Relaxed structures from a DFT study of these cases:
- Pt in place of one Si atom in the top plane of the Si-terminated NbSi2(10-12) surface
- Pt in place of one Si atom 0.4 Å below the Si-terminated NbSi2(10-12) surface
- Pt in place of one Si atom 1.9 Å below the Si-terminated NbSi2(10-12) surface
- Pt in place of one Si atom 4.1 Å below the Si-terminated NbSi2(10-12) surface

They can include metastable forms, forms that only their symmetry keeps from distorting, and reference structures, such as a clean host or a free molecule. Many lattices were held, and may come from another functional. Learned potentials proposed many of the starting structures, and made any amorphous part.

A slab (24 Nb, 1 Pt and 51 Si atoms), relaxed in rev-vdW-DF2 with the first 24 atoms held:
76
Lattice="9.6135 0 0 0 10.6258 0 0 0 23.9" pbc="T T F"
Si 1.15 6.619 5.537
Si 5.957 6.619 5.537
Si 3.553 10.208 5.5
Si 8.36 10.208 5.5
Si 2.403 2.51 5.987
Si 7.21 2.51 5.987
Si 3.657 5.579 6.362
Si 8.464 5.579 6.362
Nb 1.202 9.098 6.381
Nb 6.008 9.098 6.381
Nb 0 1.47 6.812
Nb 4.807 1.47 6.812
Nb 1.202 4.468 7.243
Nb 6.008 4.468 7.243
Si 3.657 7.987 7.262
Si 8.464 7.987 7.262
Si 2.403 0.43 7.637
Si 7.21 0.43 7.637
Si 3.553 3.358 8.124
Si 8.36 3.358 8.124
Si 1.15 6.947 8.087
Si 5.957 6.947 8.087
Si 0 9.874 8.573
Si 4.807 9.874 8.573
Si 1.254 2.302 8.93
Si 6.061 2.302 8.927
Nb 3.596 5.83 8.972
Nb 8.401 5.831 8.979
Nb 2.39 8.822 9.417
Nb 7.198 8.825 9.412
Nb 3.601 1.199 9.834
Nb 8.406 1.199 9.832
Si 1.245 4.713 9.825
Si 6.048 4.709 9.825
Si 4.795 7.801 10.216
Si 9.601 7.798 10.219
Si 1.136 0.091 10.727
Si 5.941 0.091 10.724
Si 3.559 3.687 10.695
Si 8.369 3.691 10.693
Si 2.39 6.619 11.146
Si 7.192 6.62 11.158
Nb 6.012 2.578 11.55
Nb 1.199 2.581 11.552
Si 3.653 9.695 11.565
Si 8.455 9.691 11.565
Nb 0.008 5.614 11.965
Nb 4.814 5.595 11.984
Si 3.656 1.481 12.432
Si 8.466 1.482 12.435
Nb 1.178 8.562 12.416
Nb 5.989 8.578 12.406
Si 2.383 4.56 12.796
Si 7.216 4.565 12.778
Si 1.176 0.391 13.343
Si 8.326 7.445 13.307
Si 3.54 7.465 13.268
Si 5.979 0.394 13.361
Si 4.782 3.343 13.729
Si 9.612 3.35 13.784
Nb 8.38 9.922 14.145
Nb 3.565 9.928 14.152
Si 5.991 6.425 14.265
Si 1.197 6.485 14.307
Nb 2.39 2.354 14.5
Nb 7.189 2.354 14.52
Nb 3.63 5.296 14.927
Nb 8.362 5.272 14.951
Si 6.013 8.937 15.022
Si 1.211 8.966 15.059
Si 0.019 1.341 15.305
Si 4.855 1.363 15.344
Si 1.183 4.413 15.685
Si 3.841 7.748 15.667
Si 8.81 7.717 15.714
Pt 6.023 4.318 15.914

A slab (24 Nb, 1 Pt and 51 Si atoms), relaxed in rev-vdW-DF2 with the first 24 atoms held:
76
Lattice="9.6135 0 0 0 10.6258 0 0 0 23.9" pbc="T T F"
Si 1.15 6.619 5.537
Si 5.957 6.619 5.537
Si 3.553 10.208 5.5
Si 8.36 10.208 5.5
Si 2.403 2.51 5.987
Si 7.21 2.51 5.987
Si 3.657 5.579 6.362
Si 8.464 5.579 6.362
Nb 1.202 9.098 6.381
Nb 6.008 9.098 6.381
Nb 0 1.47 6.812
Nb 4.807 1.47 6.812
Nb 1.202 4.468 7.243
Nb 6.008 4.468 7.243
Si 3.657 7.987 7.262
Si 8.464 7.987 7.262
Si 2.403 0.43 7.637
Si 7.21 0.43 7.637
Si 3.553 3.358 8.124
Si 8.36 3.358 8.124
Si 1.15 6.947 8.087
Si 5.957 6.947 8.087
Si 0 9.874 8.573
Si 4.807 9.874 8.573
Si 1.253 2.305 8.931
Si 6.065 2.306 8.918
Nb 3.593 5.833 8.973
Nb 8.399 5.837 8.981
Nb 2.392 8.824 9.414
Nb 7.199 8.822 9.416
Nb 3.603 1.201 9.842
Nb 8.411 1.204 9.832
Si 1.237 4.722 9.825
Si 6.055 4.712 9.825
Si 4.804 7.801 10.229
Si 9.604 7.8 10.218
Si 1.137 0.091 10.728
Si 5.946 0.09 10.711
Si 3.538 3.691 10.68
Si 8.362 3.694 10.697
Si 2.378 6.625 11.149
Si 7.182 6.629 11.162
Nb 6.025 2.577 11.539
Nb 1.202 2.588 11.556
Si 3.648 9.679 11.564
Si 8.46 9.694 11.565
Nb 4.801 5.608 11.951
Nb 9.604 5.614 11.966
Si 3.635 1.466 12.445
Si 8.482 1.476 12.43
Nb 1.176 8.565 12.419
Nb 5.991 8.583 12.449
Si 2.368 4.577 12.799
Si 7.205 4.554 12.826
Si 5.989 0.433 13.278
Si 3.534 7.452 13.289
Si 8.317 7.463 13.292
Si 1.166 0.41 13.362
Si 4.722 3.459 13.525
Si 0.006 3.329 13.807
Nb 3.552 9.932 14.137
Nb 8.383 9.951 14.148
Si 6.004 6.401 14.259
Si 1.175 6.466 14.304
Nb 7.233 2.312 14.516
Nb 2.436 2.361 14.542
Nb 8.423 5.324 14.943
Nb 3.587 5.314 14.953
Si 1.23 8.975 15.062
Si 5.976 9.072 15.086
Si 0.046 1.365 15.337
Si 5.052 0.897 15.501
Si 1.153 4.402 15.721
Si 3.964 7.737 15.681
Si 8.803 7.747 15.678
Pt 5.064 3.224 15.826

A slab (24 Nb, 1 Pt and 51 Si atoms), relaxed in rev-vdW-DF2 with the first 24 atoms held:
76
Lattice="9.6135 0 0 0 10.6258 0 0 0 23.9" pbc="T T F"
Si 1.15 6.619 5.537
Si 5.957 6.619 5.537
Si 3.553 10.208 5.5
Si 8.36 10.208 5.5
Si 2.403 2.51 5.987
Si 7.21 2.51 5.987
Si 3.657 5.579 6.362
Si 8.464 5.579 6.362
Nb 1.202 9.098 6.381
Nb 6.008 9.098 6.381
Nb 0 1.47 6.812
Nb 4.807 1.47 6.812
Nb 1.202 4.468 7.243
Nb 6.008 4.468 7.243
Si 3.657 7.987 7.262
Si 8.464 7.987 7.262
Si 2.403 0.43 7.637
Si 7.21 0.43 7.637
Si 3.553 3.358 8.124
Si 8.36 3.358 8.124
Si 1.15 6.947 8.087
Si 5.957 6.947 8.087
Si 0 9.874 8.573
Si 4.807 9.874 8.573
Si 1.253 2.301 8.931
Si 6.06 2.305 8.922
Nb 3.592 5.835 8.974
Nb 8.404 5.836 8.976
Nb 2.394 8.82 9.415
Nb 7.202 8.821 9.417
Nb 3.603 1.199 9.834
Nb 8.411 1.202 9.832
Si 1.243 4.717 9.83
Si 6.06 4.717 9.817
Si 4.8 7.804 10.235
Si 9.609 7.797 10.226
Si 1.141 0.087 10.733
Si 5.947 0.096 10.705
Si 3.541 3.681 10.681
Si 8.368 3.695 10.687
Si 2.395 6.615 11.168
Si 7.195 6.629 11.155
Nb 6 2.592 11.536
Nb 1.199 2.579 11.556
Si 3.646 9.697 11.562
Si 8.46 9.697 11.565
Nb 0.002 5.601 11.992
Nb 4.799 5.576 11.952
Si 3.657 1.511 12.439
Si 8.477 1.493 12.436
Nb 1.179 8.562 12.432
Nb 5.998 8.588 12.438
Si 7.231 4.485 12.836
Si 2.404 4.557 12.81
Si 5.957 0.455 13.239
Si 3.559 7.457 13.282
Si 8.34 7.477 13.286
Si 1.159 0.401 13.369
Si 0.025 3.341 13.796
Si 4.831 3.365 13.773
Si 6.123 6.306 14.022
Nb 3.546 9.948 14.136
Nb 8.376 9.961 14.152
Si 1.239 6.439 14.321
Nb 2.419 2.338 14.52
Nb 7.204 2.287 14.517
Nb 3.609 5.299 14.945
Nb 8.477 5.324 14.928
Si 1.137 8.891 15.052
Si 5.931 9.278 15.11
Si 0.04 1.397 15.341
Si 4.947 1.207 15.363
Si 1.201 4.367 15.735
Si 3.653 7.79 15.711
Si 8.352 7.791 15.701
Pt 5.956 7.11 16.175

A slab (24 Nb, 1 Pt and 51 Si atoms), relaxed in rev-vdW-DF2 with the first 24 atoms held:
76
Lattice="9.6135 0 0 0 10.6258 0 0 0 23.9" pbc="T T F"
Si 1.15 6.619 5.537
Si 5.957 6.619 5.537
Si 3.553 10.208 5.5
Si 8.36 10.208 5.5
Si 2.403 2.51 5.987
Si 7.21 2.51 5.987
Si 3.657 5.579 6.362
Si 8.464 5.579 6.362
Nb 1.202 9.098 6.381
Nb 6.008 9.098 6.381
Nb 0 1.47 6.812
Nb 4.807 1.47 6.812
Nb 1.202 4.468 7.243
Nb 6.008 4.468 7.243
Si 3.657 7.987 7.262
Si 8.464 7.987 7.262
Si 2.403 0.43 7.637
Si 7.21 0.43 7.637
Si 3.553 3.358 8.124
Si 8.36 3.358 8.124
Si 1.15 6.947 8.087
Si 5.957 6.947 8.087
Si 0 9.874 8.573
Si 4.807 9.874 8.573
Si 1.251 2.306 8.931
Si 6.062 2.306 8.927
Nb 3.593 5.836 8.979
Nb 8.4 5.836 8.976
Nb 2.395 8.818 9.416
Nb 7.196 8.823 9.411
Nb 3.6 1.2 9.83
Nb 8.414 1.204 9.834
Si 1.248 4.717 9.823
Si 6.047 4.719 9.83
Si 0.003 7.795 10.244
Si 4.795 7.799 10.226
Si 1.149 0.085 10.707
Si 5.934 0.095 10.717
Si 3.558 3.695 10.693
Si 8.357 3.696 10.692
Si 2.378 6.638 11.156
Si 7.186 6.622 11.152
Nb 6.007 2.586 11.546
Si 8.455 9.683 11.537
Nb 1.201 2.588 11.567
Si 3.646 9.695 11.564
Nb 0.004 5.599 11.96
Nb 4.809 5.609 11.983
Si 3.68 1.487 12.43
Si 8.438 1.481 12.418
Nb 5.999 8.582 12.413
Nb 1.169 8.586 12.476
Si 7.2 4.546 12.808
Si 2.394 4.562 12.795
Si 1.16 0.438 13.252
Si 5.955 0.416 13.317
Si 8.332 7.445 13.271
Si 3.509 7.472 13.301
Si 4.817 3.33 13.796
Si 9.607 3.322 13.805
Nb 8.333 9.94 14.082
Nb 3.555 9.957 14.148
Si 1.211 6.414 14.249
Si 5.993 6.481 14.301
Nb 2.423 2.345 14.482
Nb 7.232 2.32 14.531
Nb 3.621 5.297 14.933
Nb 8.432 5.304 14.943
Si 6.045 9.002 15.059
Si 1.168 9.461 15.221
Si 4.878 1.344 15.326
Pt 0.114 1.15 15.493
Si 9.007 7.777 15.582
Si 1.194 4.368 15.704
Si 6.008 4.395 15.681
Si 3.992 7.743 15.675

A slab (24 Nb, 1 Pt and 51 Si atoms), relaxed in rev-vdW-DF2 with the first 24 atoms held:
76
Lattice="9.6135 0 0 0 10.6258 0 0 0 23.9" pbc="T T F"
Si 1.15 6.619 5.537
Si 5.957 6.619 5.537
Si 3.553 10.208 5.5
Si 8.36 10.208 5.5
Si 2.403 2.51 5.987
Si 7.21 2.51 5.987
Si 3.657 5.579 6.362
Si 8.464 5.579 6.362
Nb 1.202 9.098 6.381
Nb 6.008 9.098 6.381
Nb 0 1.47 6.812
Nb 4.807 1.47 6.812
Nb 1.202 4.468 7.243
Nb 6.008 4.468 7.243
Si 3.657 7.987 7.262
Si 8.464 7.987 7.262
Si 2.403 0.43 7.637
Si 7.21 0.43 7.637
Si 3.553 3.358 8.124
Si 8.36 3.358 8.124
Si 1.15 6.947 8.087
Si 5.957 6.947 8.087
Si 0 9.874 8.573
Si 4.807 9.874 8.573
Si 1.25 2.307 8.933
Si 6.056 2.302 8.918
Nb 3.588 5.834 8.973
Nb 8.402 5.832 8.981
Nb 2.387 8.826 9.409
Nb 7.197 8.821 9.414
Nb 3.608 1.205 9.837
Nb 8.406 1.199 9.832
Si 1.243 4.721 9.83
Si 6.044 4.71 9.835
Si 4.79 7.796 10.22
Si 9.602 7.798 10.219
Si 1.141 0.1 10.721
Si 5.941 0.083 10.719
Si 3.564 3.696 10.689
Si 8.353 3.694 10.706
Si 2.386 6.627 11.163
Si 7.195 6.607 11.166
Nb 6.035 2.545 11.5
Nb 1.187 2.597 11.553
Si 3.647 9.705 11.56
Si 8.462 9.701 11.555
Nb 0.009 5.609 11.981
Nb 4.802 5.625 11.991
Si 3.656 1.508 12.43
Si 8.474 1.49 12.441
Nb 1.176 8.575 12.408
Nb 5.989 8.568 12.408
Si 2.435 4.54 12.83
Si 7.149 4.551 12.837
Si 1.187 0.412 13.34
Si 6.038 0.381 13.314
Si 3.521 7.469 13.31
Si 8.338 7.466 13.281
Si 0.001 3.348 13.801
Pt 4.867 3.399 13.835
Nb 8.402 9.941 14.14
Nb 3.569 9.953 14.124
Si 1.171 6.508 14.324
Si 5.975 6.52 14.325
Nb 2.412 2.386 14.503
Nb 7.254 2.345 14.553
Nb 8.404 5.314 14.953
Nb 3.557 5.41 15.044
Si 1.212 8.981 15.038
Si 6.029 8.967 15.038
Si 4.924 1.28 15.251
Si 0.064 1.354 15.31
Si 1.164 4.43 15.701
Si 8.743 7.746 15.683
Si 3.875 7.841 15.723
Si 5.952 4.544 15.775

A slab (24 Nb, 1 Pt and 51 Si atoms), relaxed in rev-vdW-DF2 with the first 24 atoms held:
76
Lattice="9.6135 0 0 0 10.6258 0 0 0 23.9" pbc="T T F"
Si 1.15 6.619 5.537
Si 5.957 6.619 5.537
Si 3.553 10.208 5.5
Si 8.36 10.208 5.5
Si 2.403 2.51 5.987
Si 7.21 2.51 5.987
Si 3.657 5.579 6.362
Si 8.464 5.579 6.362
Nb 1.202 9.098 6.381
Nb 6.008 9.098 6.381
Nb 0 1.47 6.812
Nb 4.807 1.47 6.812
Nb 1.202 4.468 7.243
Nb 6.008 4.468 7.243
Si 3.657 7.987 7.262
Si 8.464 7.987 7.262
Si 2.403 0.43 7.637
Si 7.21 0.43 7.637
Si 3.553 3.358 8.124
Si 8.36 3.358 8.124
Si 1.15 6.947 8.087
Si 5.957 6.947 8.087
Si 0 9.874 8.573
Si 4.807 9.874 8.573
Si 1.261 2.304 8.932
Si 6.054 2.304 8.935
Nb 3.59 5.831 8.972
Nb 8.403 5.839 8.979
Nb 2.388 8.835 9.416
Nb 7.175 8.808 9.362
Nb 3.605 1.202 9.832
Nb 8.407 1.215 9.818
Si 1.236 4.721 9.825
Si 6.055 4.717 9.829
Si 4.792 7.797 10.218
Si 9.578 7.836 10.245
Si 1.077 0.081 10.738
Si 3.555 3.694 10.69
Si 8.36 3.689 10.689
Si 6.013 0.075 10.766
Si 7.174 6.633 11.142
Si 2.384 6.614 11.153
Nb 6.002 2.59 11.55
Nb 1.212 2.581 11.551
Si 3.651 9.7 11.558
Pt 8.439 9.694 11.69
Nb 4.8 5.596 11.985
Nb 9.611 5.597 11.982
Si 3.657 1.479 12.434
Si 8.44 1.465 12.448
Nb 5.929 8.546 12.445
Nb 1.239 8.55 12.437
Si 2.389 4.556 12.797
Si 7.194 4.557 12.795
Si 8.331 7.537 13.193
Si 3.517 7.433 13.31
Si 1.19 0.396 13.351
Si 6.005 0.382 13.367
Si 4.807 3.346 13.786
Si 9.605 3.341 13.764
Nb 3.558 9.916 14.135
Si 1.178 6.474 14.305
Si 5.985 6.483 14.324
Nb 8.364 9.976 14.375
Nb 2.411 2.368 14.506
Nb 7.203 2.371 14.517
Nb 8.404 5.291 14.931
Nb 3.596 5.3 14.952
Si 1.199 8.947 15.062
Si 5.973 8.962 15.088
Si 4.852 1.328 15.289
Si 0.076 1.366 15.303
Si 8.609 7.719 15.617
Si 1.166 4.386 15.681
Si 5.966 4.398 15.695
Si 3.894 7.743 15.709
